Relaxed point defects in ScInTe3 (Cmc21)

Each is one defect in a periodic cell, named by the atoms that it adds and removes. Nearby atoms may have rearranged, and its site needn't be the most stable one. Unless it was free, the lattice is the bulk crystal's, which may come from another functional.

Zr in place of one Sc atom (In10Sc9Te30Zr, atomic moments summing to 0.7 μB), relaxed in r2SCAN+rVV10:
50
Lattice="8.562 0 -7.0648 6.4215 10.9141 0 6.4215 -10.9141 7.0648" pbc="T T T"
In 12.861 8.299 -6.482
Te 10.697 2.213 -5.686
Te 8.585 -1.261 -5.277
Te 12.841 5.842 -5.066
Sc 10.721 7.263 -3.511
Sc 14.996 7.267 -3.529
In 6.41 2.624 -2.95
In 10.693 2.642 -2.956
In 14.979 2.611 -2.97
Te 6.442 -2.254 -2.135
Te 10.717 -2.259 -2.136
Te 15.003 -2.263 -2.134
Te 8.572 8.651 -2.136
Te 8.558 1.278 -1.752
Te 12.838 1.269 -1.768
Te 17.133 1.27 -1.759
Te 4.271 1.267 -1.744
Te 12.867 -5.85 -1.549
Te 6.416 5.076 -1.517
Te 10.717 5.088 -1.514
Te 14.998 5.069 -1.545
Sc 10.712 -7.271 -0.025
Zr 14.979 -7.284 0.016
Sc 4.283 3.638 -0.003
Sc 8.576 3.649 -0.001
Sc 12.853 3.639 -0.013
In 6.443 -2.61 0.581
In 10.726 -2.62 0.581
In 15.008 -2.603 0.585
In 8.585 8.301 0.581
Te 10.711 2.216 1.33
Te 15.001 2.233 1.345
Te 12.852 -8.693 1.378
Te 6.425 2.246 1.378
Te 8.589 -1.262 1.79
Te 12.865 -1.267 1.796
Te 17.15 -1.26 1.801
Te 4.304 -1.249 1.787
Te 6.425 -5.069 1.996
Te 10.711 -5.079 1.998
Te 14.987 -5.064 2.013
Te 8.571 5.847 2.006
Sc 4.295 -3.631 3.529
Sc 8.571 -3.649 3.526
Sc 12.843 -3.652 3.551
In 10.682 2.622 4.047
In 8.57 -8.3 4.065
Te 10.707 -2.261 4.929
Te 12.833 1.294 5.285
Te 8.551 -5.854 5.523

Zr in place of one Sc atom (In20Sc19Te60Zr, charge +1), relaxed in r2SCAN+rVV10:
100
Lattice="0 0 14.1296 -10.7025 -10.9141 0 10.7025 -10.9141 0" pbc="T T T"
Sc -2.139 -7.265 0.003
Sc 2.127 -7.266 0.003
In -4.285 -13.512 0.566
In -0.003 -13.503 0.563
In 4.281 -13.511 0.567
In -2.143 -2.607 0.568
In 2.139 -2.608 0.568
Te -2.136 -19.544 1.395
Te 2.12 -19.544 1.393
Te -4.292 -8.663 1.382
Te -0.007 -8.665 1.383
Te 4.28 -8.665 1.383
Te -6.426 -12.18 1.795
Te -2.144 -12.184 1.798
Te 2.136 -12.183 1.797
Te 6.42 -12.179 1.796
Te -0.003 -1.264 1.791
Te -4.289 -15.974 1.991
Te -0.005 -15.993 1.972
Te 4.281 -15.974 1.991
Te -2.143 -5.061 1.996
Te 2.137 -5.061 1.995
Sc -6.434 -14.559 3.539
Sc -2.163 -14.56 3.539
Sc 2.154 -14.559 3.539
Sc 6.428 -14.558 3.54
Sc -0.003 -3.646 3.538
In -2.152 -19.229 4.149
In 2.129 -19.231 4.146
In -4.283 -8.304 4.106
In -0.011 -8.309 4.105
In 4.262 -8.306 4.107
Te -4.287 -13.159 4.913
Te -0.004 -13.177 4.904
Te 4.28 -13.159 4.914
Te -2.142 -2.242 4.916
Te 2.135 -2.242 4.915
Te -0.011 -20.584 5.337
Te -6.426 -9.659 5.326
Te -2.151 -9.653 5.327
Te 2.13 -9.655 5.327
Te 6.405 -9.66 5.328
Te -2.146 -16.763 5.532
Te 2.135 -16.764 5.53
Te -4.286 -5.847 5.53
Te -0.006 -5.849 5.525
Te 4.276 -5.849 5.529
Sc -0.005 -18.174 7.071
Sc -6.413 -7.264 7.069
Sc -2.142 -7.265 7.067
Sc 2.131 -7.266 7.065
Sc 6.402 -7.264 7.07
In -4.281 -13.515 7.635
In -0.002 -13.514 7.63
In 4.277 -13.515 7.636
In -2.145 -2.604 7.635
In 2.142 -2.604 7.635
Te -2.142 -19.585 8.443
Te 2.132 -19.584 8.443
Te -4.287 -8.668 8.445
Te -0.005 -8.661 8.447
Te 4.275 -8.668 8.445
Te -2.141 -12.163 8.844
Te 2.135 -12.163 8.844
Te -6.42 -12.172 8.854
Te 6.415 -12.173 8.853
Te -0.002 -1.264 8.853
Te -4.278 -15.975 9.062
Te -0.002 -15.974 9.061
Te 4.273 -15.976 9.062
Te -2.144 -5.06 9.061
Te 2.138 -5.06 9.06
Sc -6.428 -14.55 10.588
Sc 6.423 -14.55 10.589
Sc -2.143 -14.532 10.569
Sc 2.138 -14.532 10.57
Sc -0.003 -3.643 10.597
In -2.189 -19.242 11.159
In 2.161 -19.231 11.158
In -4.284 -8.312 11.166
In -0.014 -8.309 11.168
In 4.256 -8.315 11.166
Te -4.28 -13.162 11.974
Te -0.005 -13.162 11.973
Te 4.273 -13.162 11.974
Te -2.144 -2.239 11.978
Te 2.138 -2.24 11.978
Te -0.01 -20.578 12.395
Te -6.429 -9.651 12.41
Te -2.152 -9.653 12.396
Te 2.126 -9.654 12.397
Te 6.4 -9.655 12.414
Te -2.128 -16.766 12.589
Te 2.111 -16.762 12.595
Te -4.287 -5.847 12.583
Te -0.005 -5.848 12.589
Te 4.275 -5.848 12.582
Zr -0.011 -18.212 14.107
Sc -6.393 -7.247 14.125
Sc 6.377 -7.247 14.124

Zr in place of one Sc atom (In20Sc19Te60Zr, charge -1), relaxed in r2SCAN+rVV10:
100
Lattice="0 0 14.1296 -10.7025 -10.9141 0 10.7025 -10.9141 0" pbc="T T T"
In -4.278 -13.512 0.538
In 0.001 -13.52 0.545
In 4.279 -13.513 0.541
In -2.14 -2.598 0.536
In 2.144 -2.596 0.534
Te -2.121 -19.603 1.281
Te 2.114 -19.598 1.279
Te 4.297 -8.652 1.313
Te -4.307 -8.644 1.325
Te -0.003 -8.634 1.344
Te -6.419 -12.175 1.765
Te -2.137 -12.18 1.773
Te 2.136 -12.183 1.776
Te 6.419 -12.176 1.763
Te 0.001 -1.257 1.757
Te -4.272 -15.967 1.967
Te 0.002 -15.98 1.98
Te 4.268 -15.97 1.968
Te -2.144 -5.056 1.965
Te 2.139 -5.055 1.961
Sc -6.421 -14.564 3.505
Sc -2.144 -14.565 3.526
Sc 2.144 -14.567 3.534
Sc 6.419 -14.562 3.506
Sc -0.001 -3.642 3.499
In -2.15 -19.18 4.04
In 2.147 -19.179 4.038
In 4.266 -8.3 4.042
In -4.283 -8.299 4.055
In -0.011 -8.306 4.071
Te -4.288 -13.155 4.892
Te 4.288 -13.154 4.895
Te -0.002 -13.15 4.896
Te -2.141 -2.24 4.878
Te 2.139 -2.241 4.876
Te -0.002 -20.515 5.267
Te -6.416 -9.623 5.285
Te -2.148 -9.643 5.294
Te 2.13 -9.64 5.288
Te 6.406 -9.621 5.272
Te -2.147 -16.726 5.516
Te 2.141 -16.727 5.524
Te -4.284 -5.841 5.493
Te -0.003 -5.844 5.492
Te 4.278 -5.844 5.488
Sc -0.006 -18.159 7.007
Sc -6.449 -7.254 7.02
Sc -2.155 -7.256 7.029
Sc 2.151 -7.257 7.027
Sc 6.444 -7.257 7.014
In -4.273 -13.522 7.615
In 0.001 -13.534 7.614
In 4.28 -13.519 7.618
In -2.14 -2.589 7.606
In 2.145 -2.591 7.603
Te -2.133 -19.61 8.298
Te 2.128 -19.606 8.314
Te 4.288 -8.654 8.394
Te -4.292 -8.648 8.401
Te -0.002 -8.639 8.41
Te -6.414 -12.17 8.826
Te -2.134 -12.176 8.832
Te 2.133 -12.177 8.832
Te 6.418 -12.167 8.83
Te 0.003 -1.251 8.825
Te -4.28 -15.978 9.041
Te -0.003 -15.982 9.047
Te 4.279 -15.976 9.043
Te -2.143 -5.052 9.029
Te 2.139 -5.053 9.026
Sc -6.424 -14.555 10.563
Sc -2.14 -14.559 10.568
Sc 2.138 -14.559 10.567
Sc 6.421 -14.552 10.566
Sc -0.001 -3.636 10.563
In -2.176 -19.163 11.024
In 2.155 -19.171 11.046
In -4.288 -8.295 11.126
In -0.012 -8.307 11.136
In 4.273 -8.294 11.12
Te -4.285 -13.151 11.945
Te 4.28 -13.151 11.947
Te -2.139 -2.234 11.942
Te 2.137 -2.23 11.94
Te -0.001 -13.153 11.954
Te -0.014 -20.465 12.301
Te -6.439 -9.607 12.351
Te -2.153 -9.642 12.36
Te 2.134 -9.64 12.351
Te 6.424 -9.601 12.352
Te -2.121 -16.742 12.573
Te 2.116 -16.739 12.572
Te -4.291 -5.833 12.559
Te -0.006 -5.843 12.555
Te 4.284 -5.832 12.558
Zr -0.004 -18.175 14.093
Sc -2.159 -7.255 14.092
Sc 2.151 -7.256 14.088
Sc -6.452 -7.243 14.077
Sc 6.442 -7.242 14.08

Zr in place of one Sc atom (In10Sc9Te30Zr, charge -1), relaxed in HSE06:
50
Lattice="8.562 0 -7.0648 6.4215 10.9141 0 6.4215 -10.9141 7.0648" pbc="T T T"
In 12.863 8.262 -6.475
Te 10.683 2.226 -5.751
Te 8.59 -1.325 -5.261
Te 12.836 5.834 -5.041
Sc 12.864 -3.686 -3.498
Sc 10.723 7.225 -3.475
Sc 15.001 7.225 -3.5
In 14.988 2.625 -3.015
In 6.405 2.669 -3.011
In 10.701 2.684 -3.008
Te 6.451 -2.273 -2.125
Te 10.723 -2.286 -2.125
Te 15.006 -2.288 -2.12
Te 8.578 8.635 -2.118
Te 4.273 1.34 -1.756
Te 12.844 1.328 -1.795
Te 17.151 1.341 -1.785
Te 8.557 1.358 -1.78
Te 12.88 -5.847 -1.512
Te 6.413 5.084 -1.479
Te 10.724 5.095 -1.481
Te 15.002 5.062 -1.535
Sc 10.726 -7.265 -0.039
Zr 14.987 -7.271 0.014
Sc 4.278 3.643 -0.007
Sc 12.855 3.635 -0.025
Sc 8.579 3.654 -0.017
In 6.447 -2.643 0.586
In 10.73 -2.648 0.587
In 15.01 -2.637 0.595
In 8.59 8.263 0.589
Te 10.705 2.206 1.23
Te 12.87 -8.68 1.305
Te 6.428 2.247 1.33
Te 15.011 2.227 1.265
Te 4.308 -1.32 1.812
Te 8.591 -1.326 1.814
Te 12.869 -1.326 1.818
Te 17.153 -1.322 1.82
Te 6.432 -5.082 2.013
Te 10.718 -5.085 2.016
Te 14.993 -5.075 2.036
Te 8.575 5.834 2.028
Sc 8.575 -3.695 3.563
Sc 12.853 -3.694 3.587
In 8.572 -8.266 3.999
In 10.692 2.673 3.965
Te 10.712 -2.287 4.943
Te 12.834 1.402 5.279
Te 8.549 -5.859 5.552

One Te vacancy (In10Sc10Te29), relaxed in r2SCAN+rVV10:
49
Lattice="8.5618 0 -7.0651 6.4213 10.9147 0 6.4213 -10.9147 7.0651" pbc="T T T"
In 12.86 8.33 -6.491
Te 10.706 2.272 -5.636
Te 8.57 -1.235 -5.255
Te 12.841 5.868 -5.083
Sc 12.882 -3.609 -3.474
Sc 10.694 7.268 -3.542
Sc 14.934 7.287 -3.492
In 14.843 2.563 -2.993
In 10.095 2.518 -2.886
In 6.999 2.518 -2.848
Te 8.579 8.702 -2.164
Te 6.405 -2.253 -2.118
Te 15.025 -2.257 -2.127
Te 10.675 -2.232 -2.133
Te 17.052 1.242 -1.8
Te 4.545 1.312 -1.789
Te 12.564 1.332 -1.838
Te 12.842 -5.917 -1.587
Te 14.99 5.024 -1.564
Te 6.443 5.059 -1.551
Te 10.652 5.066 -1.565
Sc 10.73 -7.318 0.011
Sc 14.999 -7.338 -0.037
Sc 4.281 3.644 0.002
Sc 12.8 3.667 -0.045
Sc 8.552 3.914 0.135
In 6.431 -2.617 0.599
In 10.72 -2.635 0.573
In 15.01 -2.583 0.593
In 8.587 8.396 0.558
Te 14.951 2.24 1.332
Te 6.485 2.279 1.324
Te 10.622 2.261 1.284
Te 12.892 -8.621 1.454
Te 8.586 -1.28 1.787
Te 12.847 -1.262 1.779
Te 4.318 -1.234 1.815
Te 17.153 -1.232 1.797
Te 6.398 -5.075 2.002
Te 10.713 -5.087 1.982
Te 14.994 -5.062 1.955
Te 8.562 5.96 2.052
Sc 8.583 -3.679 3.527
Sc 12.876 -3.661 3.522
In 10.664 2.534 4.045
In 8.701 -8.4 4.068
Te 10.725 -2.294 4.916
Te 12.87 1.23 5.229
Te 8.578 -5.921 5.478

One Te vacancy (In10Sc10Te29, charge +2), relaxed in HSE06:
49
Lattice="8.5618 0 -7.0651 6.4213 10.9147 0 6.4213 -10.9147 7.0651" pbc="T T T"
In 12.822 8.257 -6.47
Te 10.62 2.134 -5.762
Te 8.544 -1.367 -5.23
Te 12.859 5.744 -4.971
Sc 12.893 -3.613 -3.469
Sc 10.696 7.248 -3.479
In 11.363 3.252 -3.421
Sc 14.961 7.253 -3.402
In 15.093 2.547 -3.037
Te 6.404 -2.258 -2.118
Te 10.708 -2.261 -2.114
Te 15.018 -2.26 -2.108
Te 8.573 8.656 -2.14
Te 4.311 1.362 -1.882
Te 12.791 1.425 -1.909
Te 17.129 1.201 -1.743
Te 12.82 -5.915 -1.599
Te 15.016 4.973 -1.556
Te 6.501 5.033 -1.461
Te 10.606 5.043 -1.461
Sc 14.966 -7.203 -0.054
Sc 10.726 -7.325 -0.018
Sc 4.238 3.605 -0.007
Sc 12.87 3.661 0.035
Sc 8.574 3.82 0.294
In 14.988 -2.655 0.595
In 6.44 -2.618 0.593
In 10.746 -2.644 0.588
In 8.587 8.359 0.574
Te 12.918 -8.765 1.321
Te 6.453 2.195 1.288
Te 10.696 2.205 1.322
Te 14.976 2.201 1.365
Te 4.309 -1.281 1.819
Te 8.607 -1.348 1.826
Te 12.863 -1.333 1.837
Te 17.131 -1.341 1.827
Te 10.698 -5.153 2.045
Te 6.402 -5.065 2.012
Te 14.982 -5.102 2.019
Te 8.565 5.932 2.092
Sc 8.549 -3.694 3.556
Sc 12.866 -3.681 3.57
In 12.201 -7.732 3.698
In 8.435 -8.347 4.08
In 10.67 2.531 4.067
Te 10.711 -2.353 4.951
Te 12.788 1.238 5.37
Te 8.57 -5.899 5.51

One Te vacancy (In10Sc10Te29), relaxed in HSE06:
49
Lattice="8.5618 0 -7.0651 6.4213 10.9147 0 6.4213 -10.9147 7.0651" pbc="T T T"
In 12.862 8.324 -6.5
Te 10.7 2.289 -5.654
Te 8.57 -1.276 -5.246
Te 12.841 5.882 -5.078
Sc 12.885 -3.631 -3.467
Sc 10.691 7.25 -3.535
Sc 14.934 7.268 -3.482
In 14.838 2.566 -3.005
In 6.996 2.524 -2.875
In 10.099 2.532 -2.913
Te 8.579 8.681 -2.167
Te 6.399 -2.271 -2.126
Te 10.683 -2.262 -2.14
Te 15.032 -2.277 -2.134
Te 17.044 1.281 -1.796
Te 4.551 1.356 -1.776
Te 12.557 1.373 -1.834
Te 12.841 -5.927 -1.585
Te 14.984 5.008 -1.566
Te 10.645 5.051 -1.555
Te 6.449 5.04 -1.542
Sc 10.727 -7.299 0.015
Sc 15.001 -7.317 -0.036
Sc 4.281 3.667 0.007
Sc 12.8 3.681 -0.038
Sc 8.551 3.93 0.148
In 6.429 -2.62 0.588
In 10.722 -2.636 0.567
In 15.008 -2.588 0.584
In 8.585 8.395 0.55
Te 6.473 2.304 1.318
Te 10.628 2.285 1.285
Te 14.954 2.257 1.331
Te 12.898 -8.601 1.435
Te 4.314 -1.276 1.824
Te 8.585 -1.324 1.803
Te 12.849 -1.301 1.8
Te 17.154 -1.272 1.803
Te 6.401 -5.061 2.001
Te 10.716 -5.074 1.982
Te 14.995 -5.053 1.957
Te 8.563 5.979 2.059
Sc 8.586 -3.701 3.538
Sc 12.879 -3.685 3.533
In 10.661 2.539 4.04
In 8.704 -8.39 4.062
Te 10.73 -2.316 4.911
Te 12.872 1.27 5.228
Te 8.58 -5.929 5.481

One Te vacancy (In10Sc10Te29, charge -1, atomic moments summing to 0.7 μB), relaxed in HSE06:
49
Lattice="8.5618 0 -7.0651 6.4213 10.9147 0 6.4213 -10.9147 7.0651" pbc="T T T"
In 12.856 8.317 -6.495
Te 10.696 2.346 -5.615
Te 8.567 -1.264 -5.249
Te 12.837 5.885 -5.075
Sc 12.872 -3.641 -3.49
Sc 10.698 7.234 -3.513
Sc 14.946 7.262 -3.505
In 14.902 2.571 -3.033
In 6.939 2.378 -2.801
In 10.137 2.383 -2.796
Te 10.687 -2.252 -2.154
Te 8.571 8.675 -2.168
Te 15.014 -2.286 -2.127
Te 6.418 -2.248 -2.14
Te 17.087 1.29 -1.809
Te 12.724 1.351 -1.791
Te 4.407 1.327 -1.735
Te 12.843 -5.905 -1.591
Te 15.017 5.024 -1.591
Te 6.402 5.054 -1.526
Te 10.69 5.083 -1.542
Sc 12.826 3.681 -0.08
Sc 10.744 -7.31 0.009
Sc 14.993 -7.316 -0.006
Sc 4.258 3.646 -0.014
Sc 8.565 3.895 0.026
In 6.426 -2.611 0.575
In 10.718 -2.628 0.561
In 15.003 -2.583 0.599
In 8.581 8.398 0.551
Te 6.485 2.316 1.288
Te 10.642 2.3 1.262
Te 14.953 2.279 1.336
Te 12.877 -8.573 1.43
Te 4.315 -1.266 1.819
Te 8.58 -1.312 1.8
Te 12.839 -1.305 1.813
Te 17.154 -1.271 1.815
Te 10.705 -5.061 1.974
Te 6.41 -5.047 1.987
Te 14.988 -5.039 1.97
Te 8.562 5.959 2.006
Sc 8.574 -3.695 3.541
Sc 12.865 -3.71 3.567
In 10.675 2.571 4.016
In 8.66 -8.356 4.065
Te 10.715 -2.3 4.914
Te 12.85 1.295 5.228
Te 8.553 -5.897 5.494

One Te vacancy (In10Sc10Te29, charge -2), relaxed in HSE06:
49
Lattice="8.5618 0 -7.0651 6.4213 10.9147 0 6.4213 -10.9147 7.0651" pbc="T T T"
In 12.867 8.309 -6.522
Te 10.699 2.434 -5.455
Te 8.595 -1.288 -5.292
Te 12.812 5.896 -5.076
Sc 15.004 7.221 -3.573
Sc 10.705 7.257 -3.487
In 14.983 2.618 -3.085
In 6.841 2.418 -2.618
In 10.251 2.383 -2.578
Te 10.703 -2.261 -2.186
Te 14.967 -2.325 -2.158
Te 6.488 -2.223 -2.185
Te 8.559 8.709 -2.182
Te 17.122 1.308 -1.813
Te 12.894 1.354 -1.792
Te 4.277 1.328 -1.712
Te 12.859 -5.917 -1.568
Te 15.041 5.042 -1.594
Te 10.745 5.224 -1.472
Te 6.317 5.203 -1.422
Sc 8.565 3.662 -0.308
Sc 12.834 3.689 -0.107
Sc 10.76 -7.317 0.022
Sc 4.231 3.644 0.015
Sc 14.992 -7.329 0.083
In 6.421 -2.635 0.522
In 10.712 -2.63 0.534
In 8.578 8.284 0.52
In 15.001 -2.571 0.577
Te 6.479 2.28 1.248
Te 10.652 2.284 1.227
Te 14.949 2.299 1.355
Te 12.857 -8.509 1.559
Te 4.296 -1.329 1.784
Te 8.564 -1.333 1.776
Te 12.829 -1.309 1.795
Te 17.161 -1.267 1.788
Te 8.557 5.837 1.899
Te 6.43 -5.061 1.97
Te 10.7 -5.049 1.966
Te 14.982 -5.006 1.984
Sc 4.261 -3.72 3.516
Sc 8.562 -3.698 3.549
Sc 12.844 -3.71 3.602
In 10.698 2.587 3.98
In 8.598 -8.321 4.082
Te 10.676 -2.25 4.892
Te 12.828 1.311 5.272
Te 8.518 -5.883 5.534

One Te vacancy (In10Sc10Te29, charge +1, atomic moments summing to 0.6 μB), relaxed in HSE06:
49
Lattice="8.5618 0 -7.0651 6.4213 10.9147 0 6.4213 -10.9147 7.0651" pbc="T T T"
In 12.854 8.261 -6.481
Te 10.618 2.119 -5.817
Te 8.559 -1.337 -5.213
Te 12.85 5.775 -5.01
Sc 12.89 -3.631 -3.45
In 11.443 3.347 -3.474
Sc 10.693 7.204 -3.443
Sc 14.949 7.249 -3.41
In 15.053 2.515 -3.026
Te 6.401 -2.259 -2.111
Te 10.702 -2.269 -2.103
Te 15.018 -2.268 -2.098
Te 8.572 8.663 -2.129
Te 4.321 1.388 -1.902
Te 12.762 1.426 -1.875
Te 17.134 1.206 -1.75
Te 12.829 -5.935 -1.599
Te 15.006 4.969 -1.563
Te 6.485 5.059 -1.436
Te 10.588 5.083 -1.38
Sc 14.997 -7.231 -0.053
Sc 10.721 -7.334 -0.034
Sc 4.229 3.594 0.008
Sc 12.834 3.661 0.019
Sc 8.586 3.837 0.28
In 10.747 -2.656 0.596
In 15.007 -2.662 0.607
In 6.429 -2.64 0.598
In 8.584 8.355 0.589
Te 12.912 -8.75 1.309
Te 6.455 2.207 1.286
Te 10.681 2.181 1.271
Te 14.957 2.202 1.345
Te 8.599 -1.368 1.827
Te 4.313 -1.292 1.834
Te 12.869 -1.343 1.834
Te 17.146 -1.365 1.851
Te 6.404 -5.072 2.033
Te 14.98 -5.112 2.027
Te 10.695 -5.164 2.051
Te 8.557 5.94 2.112
Sc 8.554 -3.704 3.575
Sc 12.87 -3.686 3.581
In 12.214 -7.696 3.69
In 10.671 2.523 4.022
In 8.438 -8.341 4.062
Te 10.716 -2.331 4.932
Te 12.782 1.247 5.346
Te 8.575 -5.898 5.511

Ge in place of one In atom (GeIn9Sc10Te30, charge -1), relaxed in r2SCAN+rVV10:
50
Lattice="8.5618 0 -7.0651 6.4213 10.9147 0 6.4213 -10.9147 7.0651" pbc="T T T"
In 12.803 8.272 -6.544
Te 10.696 2.226 -5.664
Te 8.515 -1.271 -5.316
Te 12.839 5.831 -5.065
Sc 14.974 7.281 -3.559
Sc 10.653 7.209 -3.516
In 6.394 2.647 -2.967
In 14.963 2.614 -2.956
In 10.684 2.637 -2.95
Te 14.997 -2.109 -2.315
Te 6.395 -2.259 -2.189
Te 10.702 -2.24 -2.223
Te 8.553 8.69 -2.194
Te 4.245 1.293 -1.769
Te 8.537 1.291 -1.75
Te 12.828 1.273 -1.735
Te 17.126 1.299 -1.743
Te 14.987 5.074 -1.554
Te 12.867 -5.767 -1.51
Te 6.389 5.062 -1.49
Te 10.73 5.055 -1.479
Sc 10.721 -7.223 0.01
Sc 4.25 3.651 0.017
Sc 8.563 3.655 0.033
Sc 12.876 3.651 0.025
Sc 14.973 -7.205 0.082
Ge 15.026 -3.05 0.38
In 6.473 -2.556 0.548
In 10.787 -2.643 0.492
In 8.548 8.337 0.521
Te 12.807 -8.7 1.385
Te 6.416 2.245 1.395
Te 10.727 2.266 1.432
Te 15.007 2.265 1.411
Te 13.096 -1.494 1.575
Te 16.934 -1.488 1.639
Te 4.282 -1.221 1.695
Te 8.681 -1.224 1.687
Te 10.659 -5.059 1.991
Te 6.443 -5.03 1.964
Te 8.579 5.889 1.968
Te 14.984 -5.281 2.274
Sc 12.885 -3.698 3.511
Sc 4.364 -3.55 3.486
Sc 8.525 -3.539 3.508
In 8.527 -8.224 4.124
In 10.695 2.686 4.143
Te 10.758 -2.247 4.867
Te 12.831 1.329 5.345
Te 8.532 -5.781 5.566

Ge in place of one In atom (GeIn19Sc20Te60, charge +1), relaxed in r2SCAN+rVV10:
100
Lattice="0 0 14.1302 -10.7022 -10.9147 0 10.7022 -10.9147 0" pbc="T T T"
Sc -6.401 -7.275 0.013
Sc -2.136 -7.264 0.006
Sc 2.14 -7.266 0.009
Sc 6.411 -7.283 0.017
In 4.291 -13.558 0.55
In -4.271 -13.568 0.558
Ge 0.012 -13.535 0.586
In -2.137 -2.597 0.576
In 2.165 -2.599 0.579
Te -2.119 -19.548 1.395
Te 2.131 -19.545 1.392
Te -4.268 -8.679 1.389
Te 0.001 -8.654 1.388
Te 4.272 -8.684 1.391
Te -1.996 -12.259 1.692
Te 2.015 -12.252 1.69
Te -6.369 -12.187 1.807
Te 6.391 -12.181 1.797
Te 0.013 -1.263 1.798
Te 0.01 -15.856 1.862
Te -4.27 -15.989 2.019
Te 4.285 -15.981 2.012
Te -2.143 -5.056 2
Te 2.155 -5.058 2.002
Sc 0.007 -3.648 3.543
Sc -6.42 -14.569 3.558
Sc -2.148 -14.589 3.59
Sc 2.168 -14.583 3.588
Sc 6.434 -14.563 3.551
In -2.131 -19.26 4.123
In 2.133 -19.257 4.12
In -4.281 -8.31 4.11
In -0.001 -8.309 4.111
In 4.278 -8.316 4.113
Te 0.007 -13.181 4.932
Te -4.255 -13.142 4.915
Te 4.271 -13.136 4.91
Te -2.134 -2.238 4.915
Te 2.148 -2.242 4.919
Te -6.418 -9.658 5.337
Te -2.139 -9.66 5.327
Te 2.136 -9.661 5.33
Te 6.42 -9.658 5.339
Te 0.004 -20.583 5.367
Te -2.116 -16.782 5.528
Te 2.123 -16.779 5.523
Te -4.283 -5.851 5.534
Te 0.003 -5.853 5.535
Te 4.289 -5.857 5.539
Sc 0.004 -18.193 7.102
Sc -6.411 -7.273 7.072
Sc -2.137 -7.273 7.07
Sc 2.14 -7.275 7.075
Sc 6.418 -7.278 7.078
In -2.131 -2.604 7.638
In 2.154 -2.607 7.642
In -4.241 -13.497 7.657
In 0.008 -13.525 7.658
In 4.261 -13.492 7.652
Te -2.141 -19.582 8.454
Te 2.151 -19.578 8.453
Te -4.28 -8.665 8.453
Te 0 -8.665 8.452
Te 4.284 -8.669 8.456
Te -6.401 -12.179 8.86
Te -2.098 -12.18 8.928
Te 2.115 -12.177 8.922
Te 6.422 -12.175 8.854
Te 0.01 -1.269 8.864
Te 4.281 -15.965 9.05
Te -4.273 -15.969 9.055
Te 0.006 -15.969 9.101
Te -2.13 -5.063 9.06
Te 2.141 -5.065 9.065
Sc -6.429 -14.569 10.603
Sc -2.161 -14.589 10.627
Sc 2.171 -14.585 10.625
Sc 6.441 -14.566 10.594
Sc 0.006 -3.649 10.609
In -2.146 -19.236 11.174
In 2.147 -19.231 11.174
In -4.287 -8.311 11.175
In -0.002 -8.304 11.173
In 4.286 -8.317 11.179
Te -4.283 -13.156 11.982
Te 4.295 -13.15 11.972
Te -2.139 -2.241 11.982
Te 2.15 -2.243 11.985
Te 0.003 -13.191 12.135
Te 0.003 -20.58 12.38
Te -6.422 -9.655 12.408
Te 6.425 -9.66 12.409
Te -2.144 -9.648 12.396
Te 2.139 -9.649 12.397
Te -2.148 -16.772 12.605
Te 2.153 -16.768 12.604
Te 4.287 -5.853 12.602
Te -4.279 -5.847 12.597
Te 0.003 -5.849 12.6
Sc 0.004 -18.204 14.09

Ge in place of one In atom (GeIn9Sc10Te30, charge +1), relaxed in HSE06:
50
Lattice="8.5618 0 -7.0651 6.4213 10.9147 0 6.4213 -10.9147 7.0651" pbc="T T T"
In 12.878 8.293 -6.542
Te 10.693 2.286 -5.68
Te 8.55 -1.279 -5.262
Te 12.833 5.881 -5.089
Sc 12.817 -3.691 -3.497
Sc 10.718 7.235 -3.483
Sc 14.98 7.25 -3.521
In 6.412 2.584 -2.961
In 10.684 2.585 -2.961
In 14.968 2.633 -2.966
Te 6.416 -2.246 -2.169
Te 10.7 -2.26 -2.141
Te 8.581 8.613 -2.115
Te 14.988 -2.308 -2.002
Te 4.259 1.297 -1.743
Te 8.551 1.283 -1.721
Te 12.843 1.309 -1.732
Te 17.111 1.31 -1.74
Te 10.687 5.041 -1.553
Te 12.842 -5.866 -1.529
Te 6.444 5.036 -1.545
Te 14.977 5.069 -1.529
Sc 10.695 -7.252 0.005
Sc 14.983 -7.288 -0.035
Sc 8.573 3.648 0.022
Sc 4.287 3.652 0.012
Sc 12.846 3.675 0.012
In 10.713 -2.652 0.562
In 6.429 -2.571 0.559
Ge 15.005 -2.638 0.564
In 8.589 8.329 0.613
Te 12.847 -8.633 1.385
Te 6.424 2.264 1.387
Te 10.721 2.253 1.381
Te 14.982 2.272 1.377
Te 13.014 -1.375 1.675
Te 17.003 -1.369 1.665
Te 14.987 -4.928 1.846
Te 8.595 -1.305 1.826
Te 4.322 -1.284 1.87
Te 10.715 -5.062 2.018
Te 6.41 -5.014 1.99
Te 8.554 5.867 2.004
Sc 8.577 -3.695 3.55
Sc 12.854 -3.689 3.589
In 8.55 -8.293 4.087
In 10.687 2.611 4.091
Te 10.722 -2.244 4.874
Te 12.838 1.284 5.299
Te 8.565 -5.86 5.535
